Relaxed structures from a DFT study of an N vacancy near the interface of Si3N4 on the polar faces of Al0.25Ga0.75N

They can include metastable forms and reference structures, such as a clean host or a free molecule. Learned potentials proposed many of the starting structures, and made any amorphous part.

A periodic cell (Al20Ga55H21N145Si50, charge +3), relaxed in HSE06:
291
Lattice="11.4786 0 0 -0.4415 11.4701 0 -0.3003 -0.2072 23.7841" pbc="T T T"
H 7.32 10.314 0.023
N 10.192 1.199 0.477
N 0.033 6.635 0.537
N 9.168 4.41 0.679
N 6.989 1.984 0.798
N 3.831 2.717 0.832
N 0.744 3.524 0.842
N 6.085 5.03 0.763
N 10.562 9.684 0.837
N 4.303 11.08 0.765
N 8.306 7.376 0.926
N 5.245 8.046 0.92
N 2.122 8.903 0.853
N 1.635 0.419 0.964
N 3.096 5.809 0.971
N 7.473 10.421 1.013
Ga 8.738 2.501 1.247
Ga 10.138 7.864 1.343
Al 9.252 10.97 1.33
Ga 6.539 0.276 1.418
Ga 3.362 0.896 1.437
Al 0.403 1.68 1.36
Ga 5.687 3.193 1.399
Ga 10.947 4.875 1.399
Ga 7.831 5.579 1.444
Ga 1.786 7.055 1.377
Al 0.838 10.192 1.429
Ga 2.577 4.097 1.458
Al 4.761 6.274 1.456
Ga 3.901 9.333 1.495
Ga 6.987 8.633 1.552
N 9.231 10.942 3.249
N 0.358 1.761 3.277
N 8.794 2.521 3.256
N 10.965 4.853 3.315
N 10.104 7.847 3.308
N 0.861 10.082 3.341
N 6.531 0.21 3.371
N 3.498 0.96 3.385
N 5.666 3.327 3.359
N 2.578 4.057 3.407
N 7.83 5.554 3.373
N 4.83 6.334 3.379
N 1.733 7.118 3.38
N 3.901 9.328 3.424
N 6.954 8.617 3.464
Ga 1.69 0.455 3.905
Ga 10.1 1.25 3.938
Ga 7.001 2.018 3.919
Ga 9.204 4.291 3.946
Al 3.045 5.833 3.907
Ga 10.549 9.652 3.934
Ga 3.908 2.76 3.981
Ga 0.806 3.525 3.956
Al 6.092 5.061 3.971
Ga -0.031 6.614 3.992
Ga 8.334 7.346 3.981
Al 5.218 8.084 4.01
Al 2.144 8.861 3.991
Ga 7.455 10.441 3.964
Ga 4.35 11.149 4.028
N 3.008 5.848 5.847
N 1.701 0.47 5.891
N 10.103 1.237 5.901
N 6.998 1.967 5.903
N 3.905 2.758 5.931
N 0.783 3.548 5.92
N 9.258 4.306 5.907
N 6.117 5.049 5.866
N 8.344 7.367 5.938
N 5.198 8.137 5.899
N 2.172 8.862 5.901
N 10.54 9.655 5.905
N 7.428 10.464 5.928
N -0.026 6.568 5.962
N 4.377 11.139 5.989
Al 6.554 0.226 6.52
Ga 3.461 0.974 6.544
Ga 0.394 1.744 6.542
Ga 8.768 2.507 6.504
Ga 5.678 3.263 6.519
Ga 2.578 4.056 6.501
Al 10.991 4.8 6.505
Ga 7.881 5.557 6.486
Ga 4.782 6.325 6.496
Al 1.738 7.103 6.468
Ga 10.121 7.879 6.529
Ga 6.977 8.657 6.486
Al 3.902 9.377 6.509
Ga 0.846 10.159 6.522
Ga 9.212 10.931 6.525
N 6.551 0.231 8.439
N 11.008 4.788 8.415
N 7.842 5.556 8.447
N 1.752 7.107 8.373
N 3.929 9.345 8.413
N 3.434 1.012 8.52
N 0.427 1.704 8.531
N 8.771 2.517 8.463
N 5.647 3.291 8.494
N 2.622 4.014 8.478
N 4.842 6.324 8.472
N 10.118 7.914 8.537
N 6.949 8.641 8.454
N 0.861 10.206 8.522
N 9.214 10.933 8.499
Ga 9.223 4.314 9.017
Al 6.112 5.037 9.031
Ga 0.009 6.577 8.964
Ga 8.288 7.363 8.965
Al 5.221 8.1 9.003
Ga 4.322 11.153 9.035
Ga 10.099 1.255 9.097
Ga 6.996 2.012 9.083
Al 3.913 2.765 9.076
Ga 0.861 3.512 9.107
Ga 3.044 5.816 9.058
Ga 2.166 8.872 9.083
Ga 10.577 9.743 9.115
Ga 7.429 10.425 9.069
Al 1.736 0.471 9.152
N 6.145 5.019 10.947
N 0.026 6.64 10.937
N 8.343 7.393 10.939
N 5.212 8.099 10.906
N 3.921 2.774 10.99
N 9.24 4.337 10.967
N 2.98 5.846 11.019
N 4.278 11.071 10.99
N 1.707 0.459 11.097
N 10.083 1.3 11.054
N 7.065 1.998 11.076
N 0.835 3.496 11.125
N 2.182 8.826 11.072
N 7.436 10.417 11.052
Ga 10.134 7.904 11.199
N 10.555 9.743 11.287
Ga 11.02 4.867 11.542
Ga 7.884 5.608 11.507
Ga 4.791 6.287 11.529
Ga 6.967 8.618 11.528
Ga 6.474 0.187 11.583
Al 0.367 1.708 11.634
Al 8.815 2.596 11.576
Ga 5.685 3.239 11.613
Al 1.717 7.093 11.634
Al 3.931 9.299 11.555
Ga 3.503 0.985 11.672
Ga 2.619 4.056 11.731
Ga 9.118 11.053 11.753
Ga 0.962 10.139 11.861
H 0.246 1.468 13.213
H 3.835 1.178 13.296
N 6.067 0 13.412
N 9.013 3 13.389
N 6.85 8.281 13.432
N 10.852 5.309 13.455
N 8.187 5.815 13.451
N 4.972 6.134 13.45
N 1.514 7.179 13.545
N 4.028 8.777 13.546
N 2.924 4.283 13.624
N 5.545 3.173 13.708
N 9 0.041 13.804
N 1.524 9.852 13.819
Si 9.286 4.611 13.925
H 4.297 9.717 13.891
H 6.51 3.394 13.968
Si 5.346 7.664 14.039
H 0.207 4.033 14.121
Si 4.526 4.662 14.182
Si 7.942 7.263 14.166
Si 0.276 6.424 14.341
Si 2.415 8.444 14.333
Si 5.51 1.345 14.396
H 0.5 2.45 14.356
H 9.291 11.025 14.364
Si 8.812 1.761 14.548
Si 6.928 11.252 14.482
N 0.517 3.359 14.861
N 7.216 1.445 15.088
Si 2.211 3.858 15.086
Si 0.858 10.624 15.119
N 1.455 0.83 15.4
N 9.238 4.369 15.591
N 8.493 7.901 15.638
N 10.641 10.617 15.554
N 3.338 2.708 15.686
N 5.696 7.676 15.738
N 4.617 0.458 15.758
N 10.069 1.827 15.779
N 6.579 10.224 15.774
N 4.632 4.835 15.911
N -0.353 6.765 15.887
N 2.811 8.05 15.995
Si 10.561 3.424 16.062
N 1.865 5.251 16.146
Si -0.166 0.764 16.186
Si 2.984 1.155 16.162
H 9.116 5.138 16.238
Si 7.018 8.664 16.294
Si 9.822 7.576 16.748
N 1.291 10.032 16.741
Si 4.482 3.35 16.835
Si 4.373 7.933 16.761
Si 5.248 10.893 16.785
H 6.376 2.096 16.921
Si 3.383 5.417 17.01
Si 0.468 5.688 17.08
Si -0.354 10.179 17.179
N 4.242 9.577 17.372
N 11.086 4.149 17.479
Si 2.509 9.168 17.465
N 5.634 2.371 17.568
H 6.822 6.034 17.655
N 2.549 1.363 17.79
N 10.298 8.888 17.781
N -0.166 0.289 17.882
N 9.404 6.402 17.902
N 4.013 6.698 17.929
N 6.818 0.14 18.025
N 3.394 4.023 18.003
N 7.092 8.777 17.988
H 2.033 0.618 18.231
N 0.602 6.719 18.448
Si 7.923 5.976 18.634
H 8.66 2.132 18.722
Si 7.344 10.379 18.734
Si 2.641 2.735 18.802
Si 10.044 3.854 18.949
Si 5.855 1.295 19.013
N 9.638 2.184 18.983
N 8.352 4.42 19.192
Si 10.555 6.497 19.237
N 2.086 8.839 19.177
Si 10.349 0.663 19.315
N 8.958 10.656 19.348
Si 10.083 9.283 19.497
Si 6.49 8.122 19.566
Si 4.26 6.267 19.669
N 4.952 -0.071 19.791
N 1.289 3.026 19.842
Si 1.596 7.261 19.812
N 3.835 2.289 19.927
N 10.925 4.964 19.925
N 5.405 4.896 19.991
N 2.555 5.856 20.129
N 7.489 6.851 20.069
N 4.878 7.918 20.089
N 6.395 2.485 20.214
N 9.871 7.755 20.151
N 6.617 9.751 20.155
N 2.12 0.321 20.349
Si 7.093 4.057 20.297
N -0.044 9.882 20.423
Si 1.704 10.065 20.427
Si 1.121 4.652 20.492
Si 3.754 0.733 20.645
Si 4.887 3.365 20.611
Si 4.763 9.742 20.646
Si 1.111 1.59 20.927
N 10.977 0.914 21.015
H -0.405 10.685 20.955
Si 8.673 7.356 21.321
H 0.132 8.217 21.342
N 0.675 7.356 21.39
N 3.123 9.887 21.508
Si 7.241 10.087 21.765
N 8.36 0.267 22.015
N 7.334 4.33 22.026
N 0.757 4.827 22.189
N 9.534 6.022 22.204
N 8.175 8.73 22.151
N 5.512 10.146 22.238
H 7.553 0.818 22.329
N 4.055 0.944 22.316
N 4.493 3.644 22.257
Si 9.794 1.244 22.401
N 1.657 2.295 22.401
N 10.096 3.026 22.379
H 5.445 6.133 22.378
Si -0.182 6.237 22.509
Si 8.945 4.397 22.693
Si 5.749 4.75 22.798
Si 4.04 10.832 22.803
Si 3.413 2.411 22.901
Si 0.354 3.344 22.906
H 1.889 8.687 23.618
H 10.222 9.462 23.599
H 7.951 7.331 23.701
H 4.978 7.89 23.685

A periodic cell (Al20Ga55H21N145Si50, charge +2, net moment 1 μB), relaxed in HSE06:
291
Lattice="11.4786 0 0 -0.4415 11.4701 0 -0.3003 -0.2072 23.7841" pbc="T T T"
H 7.351 10.295 0.019
N 10.201 1.194 0.478
N 0.039 6.629 0.548
N 9.174 4.404 0.679
N 6.999 1.979 0.799
N 3.84 2.713 0.828
N 0.751 3.516 0.847
N 6.093 5.026 0.764
N 10.57 9.678 0.84
N 4.31 11.08 0.75
N 8.313 7.371 0.931
N 5.252 8.041 0.922
N 2.129 8.897 0.854
N 1.643 0.413 0.964
N 3.104 5.803 0.971
N 7.483 10.415 1.011
Ga 8.748 2.494 1.251
Al 9.261 10.965 1.335
Ga 6.548 0.269 1.413
Ga 3.37 0.892 1.437
Al 0.411 1.672 1.367
Ga 5.696 3.188 1.401
Ga 10.953 4.867 1.405
Ga 7.839 5.572 1.45
Ga 1.795 7.049 1.385
Ga 10.145 7.858 1.352
Al 0.847 10.186 1.434
Ga 2.585 4.091 1.464
Al 4.768 6.269 1.462
Ga 3.909 9.333 1.493
Ga 6.995 8.628 1.556
N 0.369 1.753 3.284
N 8.805 2.513 3.261
N 10.974 4.845 3.319
N 10.113 7.839 3.311
N 0.872 10.073 3.343
N 9.241 10.935 3.251
N 6.541 0.201 3.368
N 3.507 0.953 3.386
N 5.675 3.319 3.361
N 2.586 4.05 3.413
N 7.839 5.545 3.376
N 4.838 6.326 3.384
N 1.743 7.111 3.384
N 3.91 9.322 3.423
N 6.962 8.611 3.466
Ga 1.7 0.444 3.918
Ga 10.11 1.24 3.95
Ga 7.011 2.009 3.925
Al 3.053 5.827 3.923
Ga 10.56 9.645 3.942
Ga 3.918 2.752 3.989
Ga 0.814 3.518 3.969
Ga 9.215 4.284 3.958
Al 6.102 5.053 3.979
Ga -0.021 6.606 4.001
Ga 8.343 7.338 3.987
Al 5.227 8.078 4.017
Al 2.152 8.852 4.003
Ga 7.466 10.434 3.973
Ga 4.36 11.142 4.033
N 1.712 0.456 5.901
N 10.114 1.224 5.909
N 7.009 1.957 5.907
N 3.916 2.747 5.936
N 0.791 3.542 5.932
N 9.273 4.298 5.916
N 6.128 5.04 5.87
N 3.014 5.842 5.86
N 8.354 7.357 5.933
N 5.209 8.127 5.903
N 2.18 8.849 5.913
N 10.553 9.647 5.902
N 7.442 10.454 5.933
N -0.015 6.558 5.959
N 4.389 11.128 5.991
Al 6.567 0.214 6.53
Ga 8.781 2.497 6.516
Ga 5.69 3.254 6.53
Ga 2.589 4.047 6.514
Al 11.003 4.802 6.529
Ga 7.894 5.551 6.501
Ga 4.793 6.315 6.509
Al 1.738 7.092 6.497
Ga 10.133 7.87 6.539
Ga 6.992 8.645 6.5
Al 3.911 9.365 6.521
Ga 9.229 10.914 6.547
Ga 3.472 0.961 6.556
Ga 0.404 1.733 6.554
Ga 0.849 10.144 6.55
N 6.563 0.221 8.444
N 11.023 4.799 8.441
N 1.74 7.093 8.405
N 3.94 9.329 8.419
N 3.445 0.996 8.526
N 0.439 1.693 8.535
N 8.787 2.504 8.47
N 5.662 3.281 8.5
N 2.637 4.001 8.484
N 7.859 5.547 8.453
N 4.852 6.309 8.48
N 10.128 7.906 8.505
N 6.966 8.627 8.457
N 0.861 10.184 8.545
N 9.236 10.909 8.516
Ga 9.237 4.306 9.034
Al 6.133 5.029 9.047
Ga -0.017 6.605 9.045
Ga 8.328 7.359 8.994
Al 5.239 8.086 9.011
Ga 10.112 1.234 9.11
Ga 7.013 2.001 9.095
Al 3.927 2.75 9.084
Ga 0.869 3.505 9.111
Ga 3.047 5.807 9.073
Ga 2.178 8.856 9.11
Ga 7.446 10.412 9.08
Ga 4.336 11.137 9.05
Al 1.743 0.451 9.163
Ga 10.578 9.689 9.188
N 8.349 7.379 10.928
N 5.225 8.081 10.904
N 3.94 2.756 10.992
N 9.265 4.322 10.979
N 6.171 5.003 10.959
N 2.988 5.832 11.028
N -0.007 6.668 11.027
N 4.295 11.053 10.999
N 1.718 0.443 11.1
N 10.097 1.29 11.062
N 7.084 1.99 11.085
N 0.848 3.483 11.117
N 2.206 8.805 11.095
N 7.451 10.412 11.055
N 10.568 9.732 11.306
Ga 11.043 4.866 11.542
Ga 7.915 5.602 11.549
Ga 4.808 6.272 11.533
Ga 6.98 8.605 11.531
Ga 6.49 0.176 11.59
Al 0.381 1.695 11.639
Al 8.836 2.587 11.595
Ga 5.701 3.227 11.619
Ga 10.076 7.896 11.579
Al 3.96 9.277 11.579
Ga 3.512 0.964 11.691
Ga 2.631 4.035 11.72
Al 1.722 7.075 11.681
Ga 9.136 11.041 11.77
Ga 0.981 10.119 11.873
H 0.261 1.473 13.218
H 3.792 1.144 13.292
N 6.092 0.014 13.422
N 9.043 2.985 13.407
N 5.012 6.098 13.444
N 6.95 8.261 13.422
N 8.335 5.835 13.453
N 2.907 4.243 13.62
N 11.066 5.128 13.551
N 1.632 7.123 13.583
N 4.134 8.742 13.556
N 5.553 3.157 13.726
N 9.025 0.027 13.81
H 0.068 4.248 13.793
N 1.596 9.807 13.815
H 4.409 9.679 13.9
H 6.515 3.409 13.973
Si 9.333 4.587 13.97
Si 8.352 7.456 13.957
Si 5.484 7.605 14.045
Si 4.512 4.646 14.171
Si 2.513 8.414 14.313
Si 5.569 1.351 14.431
H 0.431 2.45 14.374
H 9.316 11.007 14.367
Si 6.957 11.236 14.484
Si 8.847 1.747 14.573
Si 0.638 6.245 14.592
N 7.249 1.433 15.111
N 0.563 3.208 15.059
Si 2.174 3.735 15.054
Si 0.917 10.556 15.122
N 1.54 0.75 15.386
N 10.696 10.592 15.546
N 9.281 4.322 15.627
N 8.57 7.936 15.624
N 3.385 2.686 15.669
N 4.665 0.451 15.774
N 10.073 1.776 15.813
N 5.753 7.645 15.753
N 6.608 10.2 15.769
N 4.586 4.865 15.896
N -0.323 6.743 15.927
N 1.754 5.302 15.988
N 2.863 8.002 15.995
Si -0.094 0.756 16.149
Si 10.629 3.372 16.079
Si 3.032 1.132 16.16
H 9.137 5.094 16.263
Si 7.086 8.626 16.26
Si 9.853 7.586 16.739
Si 4.444 3.391 16.836
Si 4.43 7.926 16.752
N 1.324 9.971 16.752
Si 5.286 10.872 16.777
H 6.345 2.162 16.919
Si 3.32 5.48 16.928
Si 0.402 5.661 17.136
Si -0.32 10.17 17.177
N 4.274 9.562 17.372
N 11.083 4.13 17.525
Si 2.547 9.124 17.478
N 5.605 2.417 17.579
H 6.84 6.04 17.653
N 2.555 1.375 17.778
N 10.341 8.882 17.8
N -0.124 0.284 17.872
N 3.264 4.071 17.928
N 9.428 6.415 17.913
N 3.991 6.699 17.919
N 6.842 0.151 18.015
N 7.125 8.779 17.973
H 2.03 0.629 18.211
N 0.62 6.693 18.49
H 8.726 2.102 18.571
Si 7.942 5.98 18.629
Si 7.37 10.38 18.717
Si 2.6 2.757 18.779
Si 5.875 1.304 18.992
N 9.642 2.172 19.003
Si 10.046 3.846 18.973
N 8.354 4.417 19.188
N 2.107 8.825 19.194
Si 10.377 0.657 19.299
Si 10.557 6.502 19.262
N 8.981 10.655 19.343
Si 6.508 8.127 19.543
Si 10.108 9.285 19.496
Si 4.26 6.269 19.651
N 4.955 -0.047 19.771
N 1.261 3.026 19.844
Si 1.612 7.255 19.842
N 3.8 2.337 19.914
N 5.404 4.899 19.969
N 10.911 4.966 19.956
N 7.501 6.854 20.066
N 4.894 7.921 20.066
N 6.627 9.759 20.138
N 6.382 2.488 20.21
N 2.571 5.854 20.158
N 9.884 7.766 20.173
N 2.131 0.327 20.342
Si 7.093 4.054 20.287
N -0.023 9.88 20.436
Si 1.721 10.068 20.424
Si 1.115 4.652 20.503
Si 3.76 0.768 20.617
Si 4.88 3.379 20.602
Si 4.774 9.751 20.628
Si 1.116 1.589 20.927
N 10.988 0.911 21.015
H -0.386 10.681 20.968
Si 8.674 7.362 21.324
N 0.685 7.356 21.417
H 0.148 8.22 21.364
N 3.138 9.887 21.5
Si 7.246 10.093 21.751
N 8.368 0.269 22.014
N 7.338 4.326 22.02
N 0.76 4.826 22.203
N 9.533 6.027 22.218
N 8.17 8.734 22.155
N 5.521 10.159 22.221
H 7.563 0.818 22.332
N 4.066 0.955 22.294
N 4.499 3.65 22.254
Si 9.803 1.242 22.394
N 1.665 2.297 22.4
N 10.103 3.024 22.381
H 5.456 6.131 22.375
Si -0.18 6.236 22.522
Si 8.949 4.396 22.692
Si 5.757 4.748 22.798
Si 4.048 10.84 22.784
Si 3.42 2.415 22.895
Si 0.359 3.34 22.912
H 1.894 8.678 23.619
H 10.231 9.457 23.603
H 7.959 7.321 23.706
H 4.986 7.882 23.687

A periodic cell (Al20Ga55H21N145Si50, charge +2, net moment 1 μB), relaxed in HSE06:
291
Lattice="11.4786 0 0 -0.4415 11.4701 0 -0.3003 -0.2072 23.7841" pbc="T T T"
H 7.316 10.312 0.023
N 10.206 1.193 0.479
N 0.048 6.627 0.537
N 9.183 4.403 0.681
N 7.002 1.975 0.805
N 3.844 2.708 0.836
N 0.76 3.516 0.842
N 6.1 5.022 0.768
N 10.573 9.676 0.838
N 4.317 11.069 0.769
N 8.317 7.368 0.925
N 5.255 8.036 0.924
N 2.133 8.895 0.856
N 1.646 0.411 0.965
N 3.108 5.801 0.971
N 7.483 10.414 1.012
Ga 8.751 2.494 1.251
Ga 10.149 7.855 1.344
Al 9.262 10.963 1.331
Ga 6.551 0.268 1.427
Ga 3.374 0.886 1.441
Al 0.415 1.672 1.365
Ga 5.699 3.185 1.404
Ga 10.961 4.866 1.401
Ga 7.844 5.57 1.448
Ga 1.798 7.047 1.382
Al 0.848 10.185 1.433
Ga 2.59 4.089 1.464
Al 4.772 6.264 1.461
Ga 3.911 9.324 1.502
Ga 6.998 8.626 1.553
N 9.237 10.934 3.248
N 0.366 1.753 3.282
N 8.803 2.513 3.261
N 10.973 4.844 3.316
N 10.111 7.838 3.306
N 0.869 10.073 3.343
N 6.538 0.201 3.377
N 3.504 0.951 3.389
N 5.672 3.318 3.363
N 2.584 4.05 3.413
N 7.837 5.544 3.374
N 4.836 6.325 3.384
N 1.741 7.109 3.382
N 3.907 9.319 3.43
N 6.96 8.61 3.463
Ga 1.696 0.444 3.917
Ga 10.107 1.239 3.947
Ga 7.009 2.009 3.928
Al 3.05 5.826 3.921
Ga 10.556 9.644 3.938
Ga 3.914 2.751 3.989
Ga 0.812 3.517 3.967
Ga 9.213 4.284 3.955
Al 6.099 5.052 3.978
Ga -0.024 6.604 3.998
Ga 8.34 7.337 3.983
Al 5.225 8.076 4.017
Al 2.148 8.851 4.002
Ga 7.463 10.432 3.974
Ga 4.355 11.14 4.036
N 1.702 0.458 5.9
N 10.107 1.225 5.907
N 7 1.957 5.908
N 3.905 2.748 5.936
N 0.783 3.542 5.929
N 9.263 4.298 5.913
N 6.119 5.04 5.869
N 3.006 5.841 5.857
N 8.345 7.357 5.93
N 5.201 8.128 5.903
N 2.171 8.851 5.911
N 10.543 9.647 5.899
N 7.433 10.454 5.933
N -0.024 6.558 5.958
N 4.379 11.129 5.993
Al 6.557 0.214 6.529
Ga 8.772 2.497 6.513
Ga 5.679 3.254 6.528
Ga 2.578 4.048 6.515
Al 10.993 4.799 6.525
Ga 7.883 5.552 6.497
Ga 4.783 6.317 6.507
Al 1.73 7.092 6.491
Ga 10.122 7.87 6.534
Ga 6.983 8.644 6.5
Al 3.903 9.366 6.519
Ga 0.839 10.146 6.545
Ga 9.22 10.916 6.544
Ga 3.462 0.962 6.557
Ga 0.395 1.735 6.555
N 6.548 0.22 8.442
N 11.005 4.793 8.435
N 7.839 5.55 8.448
N 1.731 7.096 8.396
N 3.927 9.332 8.418
N 3.43 0.998 8.528
N 0.426 1.699 8.539
N 8.771 2.504 8.466
N 5.643 3.281 8.496
N 2.62 4.005 8.486
N 4.835 6.313 8.476
N 10.111 7.907 8.501
N 6.952 8.628 8.459
N 0.847 10.189 8.54
N 9.223 10.913 8.514
Ga 9.216 4.308 9.027
Al 6.111 5.029 9.039
Ga -0.029 6.599 9.021
Ga 8.311 7.358 8.993
Al 5.223 8.088 9.012
Ga 10.099 1.238 9.107
Ga 6.994 2.001 9.088
Al 3.908 2.754 9.089
Ga 0.855 3.512 9.123
Ga 3.034 5.809 9.072
Ga 2.163 8.862 9.099
Ga 7.432 10.414 9.076
Ga 4.32 11.139 9.051
Al 1.728 0.455 9.164
Ga 10.564 9.691 9.177
N 6.133 5.002 10.946
N 8.33 7.379 10.936
N 5.207 8.086 10.908
N 3.914 2.762 10.998
N 9.223 4.324 10.967
N 2.971 5.84 11.03
N -0.017 6.658 10.985
N 7.436 10.416 11.05
N 4.275 11.055 11.001
N 1.696 0.448 11.101
N 10.08 1.294 11.061
N 7.058 1.988 11.074
N 0.832 3.494 11.137
N 2.183 8.816 11.085
N 10.549 9.728 11.302
Ga 11 4.861 11.548
Ga 7.866 5.6 11.54
Ga 4.788 6.277 11.541
Ga 10.073 7.883 11.53
Ga 6.962 8.614 11.533
Ga 6.472 0.177 11.587
Al 0.364 1.704 11.643
Al 8.806 2.587 11.58
Ga 5.679 3.226 11.616
Al 1.699 7.084 11.641
Al 3.935 9.28 11.578
Ga 3.492 0.969 11.694
Ga 2.62 4.051 11.751
Ga 9.121 11.042 11.762
Ga 0.958 10.126 11.869
H 0.247 1.483 13.226
H 3.766 1.14 13.292
N 6.09 0.016 13.422
N 8.992 2.986 13.392
N 5.009 6.117 13.45
N 6.914 8.305 13.429
N 10.819 5.279 13.454
N 8.129 5.802 13.471
N 2.957 4.283 13.639
N 1.498 7.165 13.553
N 4.067 8.731 13.557
N 5.57 3.15 13.723
N 9.022 0.027 13.808
N 1.561 9.836 13.826
Si 9.231 4.608 13.924
H 4.318 9.669 13.914
H 6.54 3.384 13.953
Si 8.257 7.413 13.975
Si 5.446 7.63 14.045
H 0.217 4.096 14.141
Si 4.563 4.656 14.195
H 0.512 2.502 14.335
Si 0.154 6.504 14.269
Si 2.44 8.413 14.337
Si 5.576 1.349 14.434
H 9.315 11.009 14.363
Si 6.952 11.222 14.484
Si 8.837 1.746 14.553
N 0.54 3.396 14.864
N 7.255 1.418 15.122
Si 2.237 3.878 15.105
Si 0.897 10.62 15.121
N 1.493 0.83 15.397
N 9.234 4.355 15.593
N 8.536 7.916 15.627
N 10.677 10.621 15.551
N 3.363 2.714 15.702
N 5.719 7.658 15.749
N 4.652 0.461 15.769
N 10.107 1.832 15.768
N 6.601 10.199 15.776
N 4.674 4.826 15.927
N -0.338 6.769 15.878
N 2.832 8.044 16.007
Si 10.579 3.438 16.051
Si -0.127 0.771 16.176
Si 3.017 1.158 16.163
H 9.093 5.131 16.228
N 1.92 5.236 16.2
Si 7.06 8.621 16.27
Si 9.832 7.585 16.738
N 1.321 10.037 16.748
Si 4.523 3.341 16.844
Si 4.402 7.928 16.758
Si 5.28 10.875 16.783
H 6.413 2.073 16.928
Si 3.429 5.402 17.037
Si 0.504 5.699 17.062
Si -0.328 10.181 17.175
N 4.266 9.571 17.379
N -0.376 4.162 17.47
Si 2.535 9.161 17.462
N 5.676 2.36 17.575
H 6.838 6.03 17.663
N 2.583 1.357 17.795
N 10.332 8.889 17.785
N -0.14 0.294 17.878
N 9.422 6.411 17.902
N 4.051 6.695 17.94
N 6.849 0.126 18.027
N 3.458 4.01 18.032
N 7.119 8.765 17.982
H 2.065 0.611 18.231
N 0.623 6.722 18.444
Si 7.946 5.977 18.632
H 8.697 2.132 18.677
Si 7.376 10.362 18.726
Si 2.675 2.729 18.808
Si 10.069 3.86 18.936
Si 5.895 1.282 19.015
N 9.663 2.187 18.98
N 8.374 4.42 19.192
Si 10.576 6.498 19.225
N 2.112 8.835 19.18
Si 10.373 0.663 19.307
N 8.986 10.653 19.347
Si 10.114 9.281 19.494
Si 6.516 8.117 19.557
Si 4.286 6.266 19.672
N 4.983 -0.073 19.8
N 1.311 3.022 19.838
Si 1.617 7.257 19.806
N 10.947 4.965 19.922
N 3.847 2.284 19.953
N 5.431 4.893 20.007
N 2.577 5.852 20.128
N 7.512 6.847 20.073
N 4.907 7.916 20.098
N 6.418 2.481 20.218
N 9.898 7.754 20.153
N 6.646 9.744 20.154
Si 7.115 4.056 20.297
N 2.146 0.314 20.355
N -0.018 9.877 20.429
Si 1.729 10.058 20.428
Si 1.141 4.649 20.486
Si 4.911 3.358 20.617
Si 4.792 9.734 20.647
Si 3.781 0.725 20.653
Si 1.136 1.587 20.922
N 11 0.914 21.012
H -0.378 10.682 20.958
Si 8.697 7.353 21.317
H 0.156 8.211 21.346
N 0.699 7.351 21.394
N 3.15 9.881 21.511
Si 7.268 10.079 21.763
N 8.384 0.262 22.014
N 7.355 4.324 22.03
N 0.777 4.82 22.188
N 9.555 6.016 22.205
N 8.204 8.726 22.156
N 5.539 10.14 22.242
H 7.576 0.812 22.324
N 4.077 0.934 22.326
N 4.517 3.635 22.265
Si 9.816 1.24 22.398
N 1.678 2.289 22.401
N 10.116 3.021 22.382
H 5.464 6.128 22.386
Si -0.162 6.23 22.506
Si 8.965 4.393 22.694
Si 5.769 4.743 22.801
Si 4.064 10.821 22.806
Si 3.433 2.404 22.903
Si 0.374 3.338 22.906
H 1.9 8.678 23.62
H 10.231 9.454 23.6
H 7.962 7.321 23.7
H 4.985 7.879 23.689
